Relaxed structures from a DFT study of a Si vacancy near the interface of Si3N4 on Si(001)

They can include metastable forms and reference structures, such as a clean host or a free molecule. Learned potentials proposed many of the starting structures, and made any amorphous part.

A periodic cell (H18N72Si162, charge -1, net moment 1 μB), relaxed in HSE06:
252
Lattice="11.5491 0 0 0 11.5491 0 0.5542 0.4135 28.1478" pbc="T T T"
H 7.195 2.553 -0.002
N 6.856 3.519 0.044
Si 6.548 8.926 0.047
N 11.393 4.99 0.125
N 6.531 10.613 0.129
H 0.092 5.954 0.308
N 4.036 3.931 0.478
N 4.143 0.198 0.583
Si 9.68 0.416 0.85
Si 9.907 4.526 1.002
Si 9.705 8.444 0.975
Si 2.482 3.45 1.165
Si 5.636 3.787 1.232
Si 2.537 11.501 1.259
Si 2.813 7.701 1.369
Si 5.628 11.389 1.429
Si 5.207 7.806 1.57
Si 9.949 2.34 2.253
Si 2.122 5.641 2.38
Si 9.751 6.364 2.401
Si 5.874 5.784 2.544
Si 9.598 10.143 2.532
Si 5.974 1.897 2.595
Si 2.165 9.613 2.614
Si 2.262 1.79 2.724
Si 5.7 9.65 2.952
Si 0.173 6.039 3.728
Si 0.198 2.144 3.818
Si 8.013 2.121 3.757
Si 7.855 6.017 3.819
Si 0.088 9.859 3.792
Si 3.959 5.74 3.929
Si 7.783 9.753 4.027
Si 4.135 1.91 4.087
Si 3.841 9.683 4.268
Si 0.162 0.21 5.209
Si 7.885 0.21 5.242
Si 7.92 4.043 5.154
Si 0.202 4.109 5.153
Si 0.136 7.909 5.173
Si 4.042 3.902 5.353
Si 3.909 7.646 5.389
Si 7.736 7.78 5.38
Si 4.001 0.088 5.512
Si 9.832 4.045 6.534
Si 9.806 0.158 6.614
Si 6.019 3.967 6.617
Si 2.078 4.104 6.642
Si 9.767 7.837 6.574
Si 2.01 0.206 6.704
Si 1.976 7.808 6.672
Si 6.012 11.626 6.697
Si 5.786 7.615 6.834
Si 9.832 2.135 7.925
Si 9.788 5.937 7.948
Si 6.007 2.046 7.964
Si 2.07 2.174 7.984
Si 5.928 9.662 8.019
Si 2.058 9.767 7.98
Si 9.788 9.752 7.967
Si 2.151 5.981 8.121
Si 5.766 5.627 8.3
Si 7.932 2.13 9.321
Si 4.059 2.223 9.267
Si 11.717 2.169 9.347
Si 7.866 5.9 9.333
Si 11.704 5.962 9.319
Si 3.985 9.746 9.346
Si 7.866 9.708 9.354
Si 11.707 9.752 9.357
Si 4.283 4.407 10.268
Si 4.021 0.224 10.568
Si 7.9 0.167 10.602
Si 11.727 0.194 10.619
Si 3.927 7.701 10.585
Si 7.979 4.043 10.737
Si 0.24 4.101 10.716
Si 7.839 7.788 10.748
Si 11.709 7.83 10.754
Si 5.947 0.235 11.903
Si 2.124 0.261 11.938
Si 2.316 4.243 11.863
Si 5.955 4.138 11.951
Si 5.833 7.828 12.032
Si 9.811 11.683 11.963
Si 9.891 4.077 12.097
Si 9.777 7.794 12.103
Si 2.129 7.889 12.092
Si 2.228 2.242 13.216
Si 5.888 2.173 13.247
Si 5.964 9.866 13.237
Si 9.845 2.072 13.264
Si 9.797 9.771 13.348
Si 2.079 9.906 13.307
Si 5.898 5.935 13.514
Si 2.176 5.971 13.531
Si 9.823 5.932 13.587
Si 7.862 2.066 14.488
Si 11.809 2.092 14.525
Si 4.051 10.041 14.55
Si 4.045 2.231 14.74
Si 7.851 9.761 14.652
Si 11.721 9.812 14.692
Si 7.818 5.868 14.897
Si 11.803 5.942 14.946
Si 4.043 5.942 15.07
Si 4.129 8.234 15.948
Si 7.853 11.758 15.885
Si 11.691 11.778 15.964
Si 4.026 0.315 16.087
Si 7.87 3.766 16.062
Si 11.738 3.82 16.076
Si 7.78 7.891 16.128
Si 11.865 8.002 16.214
Si 4.008 3.828 16.538
H 9.639 9.819 17.111
Si 9.713 0.705 17.227
Si 9.81 3.175 17.255
Si 9.761 8.326 17.277
Si 2.014 0.259 17.378
Si 5.909 8.552 17.444
Si 2.372 8.697 17.379
Si 6.039 11.732 17.359
Si 6.175 3.234 17.633
Si 1.824 3.326 17.716
N 6.088 10.16 18.143
N 2.129 10.267 18.24
N 6.278 1.571 18.449
N 1.649 1.658 18.465
N 2.781 7.451 18.54
N 5.653 7.411 18.736
H 6.389 6.716 18.815
N 9.819 4 18.86
N 6.658 4.346 18.94
N 1.349 4.531 18.939
H 11.596 7.21 18.875
H 6.828 10.125 18.852
Si 9.957 11.158 19.349
N 4.029 5.116 19.436
Si 4.184 6.851 19.405
N 11.157 9.892 19.411
Si 1.367 7.351 19.524
Si 9.847 8.718 19.593
Si 8.239 4.072 19.657
Si 11.343 4.248 19.751
Si 1.267 10.163 19.77
Si 0.804 1.376 20.024
N 8.784 10.083 20.096
N 10.694 0.875 20.176
Si 6.42 1.708 20.207
Si 5.383 4.317 20.186
Si 2.48 4.91 20.256
H 10.074 1.654 20.359
N 1.648 8.747 20.539
N 7.834 2.632 20.603
N 5.116 2.723 20.708
N 0.516 2.926 20.65
N 1.746 6.347 20.805
N 1.611 11.546 20.793
H 4.007 10.254 20.886
N 9.319 7.772 20.975
H 6.163 8.72 20.995
N 8.406 5.054 21.074
N 4.156 7.179 21.185
N 10.958 5.062 21.265
N 6.001 0.583 21.504
Si 2.579 7.731 21.523
H 6.525 5.805 21.608
Si 8.379 9.235 21.578
N 5.787 5.117 21.665
Si 9.606 6.157 21.677
N 6.65 9.255 21.71
N 3.092 4.387 21.809
N 4.004 10.414 21.893
Si 11.256 3.481 22.036
Si 8.318 3.594 21.98
Si 4.896 1.806 22.159
Si 4.285 5.709 22.209
Si 2.661 11.487 22.226
Si 5.719 10.592 22.288
N 3.18 1.587 22.358
N 9.792 2.764 22.367
H 11.597 8.731 22.472
Si 2.509 3.116 22.829
H 11.026 11.558 22.822
N 11.307 7.952 23.048
N 2.406 8.082 23.112
N 0.827 3.048 23.214
N 8.98 9.547 23.219
N 9.276 6.423 23.411
N 8.01 3.808 23.691
N 5.44 2.024 23.826
Si 9.816 8.087 23.822
N 2.091 10.85 23.8
N 10.889 11.524 23.829
N 8.226 0.945 23.873
Si 9.115 2.412 23.893
N 4.217 5.939 23.919
Si 1.107 7.428 23.938
N 6.065 10.817 24.003
N 1.364 5.789 24.115
H 4.419 7.923 24.247
Si 9.227 11.077 24.189
Si 2.662 9.259 24.307
N 3.079 3.519 24.376
Si 6.591 0.875 24.457
Si 8.392 5.322 24.475
H 0.607 5.279 24.56
N 4.294 8.83 24.686
Si 11.998 2.749 24.841
Si 2.83 5.192 24.759
Si 0.797 11.542 24.787
N 7.037 6.279 24.894
Si 5.486 5.626 25.026
N 10.289 2.523 25.057
Si 4.458 2.778 25.078
N 1.396 8.449 25.317
Si 5.559 9.764 25.285
N 1.294 1.485 25.544
N 10.091 8.401 25.545
N 5.223 4.127 25.796
N 11.948 4.08 25.916
N 8.794 10.823 25.86
N 9.111 4.878 26.011
N 6.572 0.994 26.2
N 11.884 10.718 26.163
N 3.921 1.712 26.324
Si 10.305 3.718 26.251
N 6.976 8.823 26.283
Si 11.653 9.042 26.26
Si 6.764 7.058 26.448
Si 8.809 9.213 26.358
N 2.81 5.322 26.501
N 4.749 10.565 26.521
N 5.188 6.502 26.57
Si 5.034 0.614 27.014
Si 2.304 1.702 26.959
H 4.041 10.018 26.99
Si 7.991 11.916 27.05
Si 4.436 5.047 27.083
Si 1.416 4.556 27.182
H 10.229 3.218 27.624
Si 8.578 5.067 27.685
N 7.785 6.567 27.693
Si 11.983 11.058 27.849
N 9.029 1.289 27.927
N 2.065 3.166 27.952
N 11.585 9.235 28.025
N 2.021 11.871 28.016
H 8.375 7.297 28.077
H 2.982 8.295 28.087
N 8.831 8.983 28.064

A periodic cell (H18N72Si162, net moment 2 μB), relaxed in HSE06:
252
Lattice="11.5491 0 0 0 11.5491 0 0.5542 0.4135 28.1478" pbc="T T T"
N 6.88 3.507 0.047
Si 6.564 8.916 0.044
N 11.421 4.983 0.13
N 6.546 10.603 0.133
H 0.1 5.957 0.279
N 4.054 3.919 0.477
N 4.16 0.196 0.587
Si 9.721 0.413 0.837
Si 9.934 4.523 1.001
Si 9.728 8.441 0.974
Si 2.502 3.436 1.159
Si 5.655 3.773 1.227
Si 2.555 11.493 1.252
Si 2.837 7.686 1.369
Si 5.645 11.377 1.427
Si 5.229 7.797 1.572
Si 9.981 2.333 2.247
Si 2.148 5.624 2.375
Si 9.793 6.359 2.399
Si 5.904 5.773 2.534
Si 9.662 10.142 2.529
Si 6.003 1.883 2.59
Si 2.188 9.605 2.604
Si 2.287 1.778 2.722
Si 5.726 9.64 2.954
Si 8.048 2.119 3.746
Si 0.211 6.014 3.734
Si 0.227 2.113 3.819
Si 7.895 6.012 3.795
Si 0.141 9.811 3.823
Si 3.988 5.728 3.917
Si 7.836 9.789 3.984
Si 4.164 1.893 4.078
Si 3.853 9.687 4.258
Si 7.955 4.042 5.138
Si 0.184 0.177 5.216
Si 7.913 0.221 5.24
Si 0.221 4.076 5.152
Si 0.244 7.844 5.226
Si 4.077 3.886 5.334
Si 7.866 7.828 5.289
Si 3.975 7.646 5.36
Si 4.019 0.083 5.517
Si 9.857 4.03 6.536
Si 9.826 0.15 6.62
Si 2.108 3.982 6.62
Si 6.052 3.993 6.589
Si 9.845 7.83 6.572
Si 2.028 0.133 6.714
Si 6.03 0.128 6.696
Si 5.936 7.766 6.663
Si 2.114 7.702 6.751
Si 9.822 2.127 7.933
Si 9.89 5.928 7.944
Si 2.042 2.094 8.007
Si 6 2.098 7.98
Si 6.008 5.852 8.049
Si 2.086 9.695 8.006
Si 5.98 9.707 8.001
Si 9.821 9.742 7.97
Si 2.239 5.757 8.182
Si 4.027 2.046 9.25
Si 7.915 2.147 9.327
Si 7.971 5.948 9.31
Si 4.028 9.681 9.33
Si 11.689 2.13 9.37
Si 0.222 5.9 9.37
Si 7.896 9.728 9.355
Si 11.726 9.716 9.374
Si 4.252 5.649 9.665
Si 7.881 0.183 10.607
Si 11.705 0.156 10.637
Si 4.008 11.674 10.591
Si 7.819 4.084 10.703
Si 11.68 4.044 10.763
Si 4.048 7.757 10.753
Si 7.884 7.815 10.752
Si 11.742 7.795 10.771
Si 5.661 4.3 11.738
Si 5.927 0.27 11.91
Si 2.095 0.202 11.954
Si 9.782 11.674 11.973
Si 2.042 4.112 12.14
Si 9.739 4.076 12.098
Si 2.129 7.824 12.147
Si 9.801 7.785 12.12
Si 5.936 7.892 12.13
Si 5.746 2.291 13.132
Si 2.118 2.114 13.334
Si 9.757 2.07 13.264
Si 2.063 9.862 13.334
Si 5.971 9.935 13.287
Si 9.783 9.766 13.361
Si 5.826 5.938 13.503
Si 2.102 5.944 13.632
Si 9.774 5.921 13.599
Si 7.74 2.111 14.429
Si 11.688 2.042 14.581
Si 4.034 10.041 14.571
Si 7.846 9.776 14.681
Si 11.694 9.79 14.716
Si 3.997 2.231 14.754
Si 7.761 5.852 14.887
Si 11.722 5.942 15.009
Si 4.005 5.939 15.108
Si 7.788 0.247 15.859
Si 4.095 8.234 15.966
Si 11.615 11.743 16.013
Si 3.996 0.313 16.102
Si 7.833 3.76 16.058
Si 11.702 3.801 16.095
Si 7.733 7.884 16.123
Si 11.808 7.999 16.257
Si 3.979 3.822 16.559
H 9.56 9.816 17.125
Si 9.637 0.704 17.242
Si 9.774 3.168 17.265
Si 9.704 8.325 17.298
Si 1.973 0.256 17.386
Si 2.336 8.694 17.393
Si 6.005 11.729 17.37
Si 5.879 8.549 17.453
Si 6.152 3.228 17.644
Si 1.797 3.318 17.728
N 6.072 10.156 18.146
N 2.1 10.264 18.246
N 6.261 1.565 18.453
N 1.626 1.653 18.47
N 2.754 7.444 18.542
N 5.628 7.401 18.734
H 6.373 6.72 18.829
N 9.791 3.998 18.862
N 6.638 4.338 18.946
N 1.326 4.527 18.941
H 11.567 7.194 18.882
H 6.808 10.121 18.858
N 4.007 5.104 19.433
Si 4.16 6.84 19.405
N 11.124 9.891 19.405
Si 9.916 11.153 19.362
Si 1.339 7.34 19.529
Si 9.816 8.716 19.61
Si 8.216 4.069 19.669
Si 11.32 4.242 19.755
Si 1.234 10.158 19.777
Si 0.783 1.37 20.03
N 8.757 10.078 20.121
N 10.67 0.877 20.161
Si 6.408 1.7 20.214
Si 5.361 4.308 20.192
Si 2.46 4.902 20.262
H 10.052 1.653 20.363
N 1.616 8.739 20.541
N 7.821 2.625 20.61
N 5.103 2.713 20.713
N 0.499 2.921 20.652
N 1.729 6.34 20.81
N 1.586 11.54 20.8
H 4.004 10.254 20.883
N 9.302 7.765 20.987
H 6.142 8.689 21.03
N 8.391 5.047 21.086
N 4.14 7.175 21.18
N 10.943 5.055 21.268
N 5.993 0.572 21.506
Si 2.563 7.728 21.521
H 6.515 5.795 21.604
Si 8.36 9.223 21.601
N 5.772 5.114 21.662
Si 9.594 6.149 21.685
N 6.633 9.237 21.733
N 3.083 4.384 21.811
N 3.993 10.409 21.89
Si 11.248 3.477 22.041
Si 8.31 3.584 21.99
Si 4.889 1.794 22.164
Si 4.274 5.709 22.211
Si 2.651 11.48 22.226
Si 5.707 10.583 22.295
N 3.173 1.579 22.361
N 9.786 2.756 22.371
H 11.598 8.725 22.476
Si 2.506 3.11 22.833
H 11.026 11.553 22.822
N 11.309 7.945 23.052
N 2.406 8.076 23.111
N 0.824 3.044 23.217
N 8.976 9.536 23.233
N 9.278 6.415 23.418
N 8.009 3.8 23.702
N 5.442 2.016 23.827
Si 9.819 8.077 23.829
N 2.091 10.841 23.8
N 10.89 11.52 23.829
N 8.229 0.935 23.877
Si 9.116 2.403 23.9
N 4.219 5.937 23.921
Si 1.11 7.421 23.94
N 6.062 10.813 24.009
N 1.368 5.782 24.119
Si 9.23 11.07 24.194
H 4.423 7.917 24.254
Si 2.665 9.251 24.307
N 3.083 3.513 24.378
Si 6.594 0.869 24.46
Si 8.396 5.314 24.482
H 0.609 5.27 24.555
N 4.297 8.825 24.69
Si 12.001 2.74 24.844
Si 2.835 5.187 24.761
Si 0.801 11.535 24.784
N 7.043 6.275 24.9
Si 5.491 5.624 25.025
N 10.292 2.515 25.063
Si 4.464 2.774 25.077
N 1.405 8.438 25.319
Si 5.562 9.759 25.29
N 1.301 1.477 25.544
N 10.101 8.391 25.552
N 5.232 4.122 25.794
N 11.957 4.069 25.921
N 8.806 10.817 25.867
N 9.123 4.878 26.016
N 6.585 0.988 26.206
N 11.893 10.709 26.157
N 3.933 1.707 26.325
Si 10.313 3.713 26.253
N 6.989 8.815 26.294
Si 11.664 9.033 26.258
Si 8.824 9.206 26.363
N 2.821 5.313 26.503
Si 6.774 7.049 26.454
N 4.761 10.558 26.533
N 5.196 6.497 26.575
Si 5.047 0.61 27.015
Si 2.316 1.694 26.954
H 4.043 10.017 26.992
Si 4.449 5.038 27.081
Si 8.005 11.908 27.054
Si 1.43 4.545 27.18
H 10.231 3.217 27.629
Si 8.594 5.063 27.689
N 7.792 6.559 27.704
Si 12.002 11.053 27.839
N 9.041 1.274 27.944
N 2.079 3.156 27.955
N 11.605 9.231 28.025
N 2.039 11.862 28.013
H 7.775 2.955 28.144
H 8.388 7.292 28.077
H 3.004 8.279 28.089
N 8.849 8.974 28.072
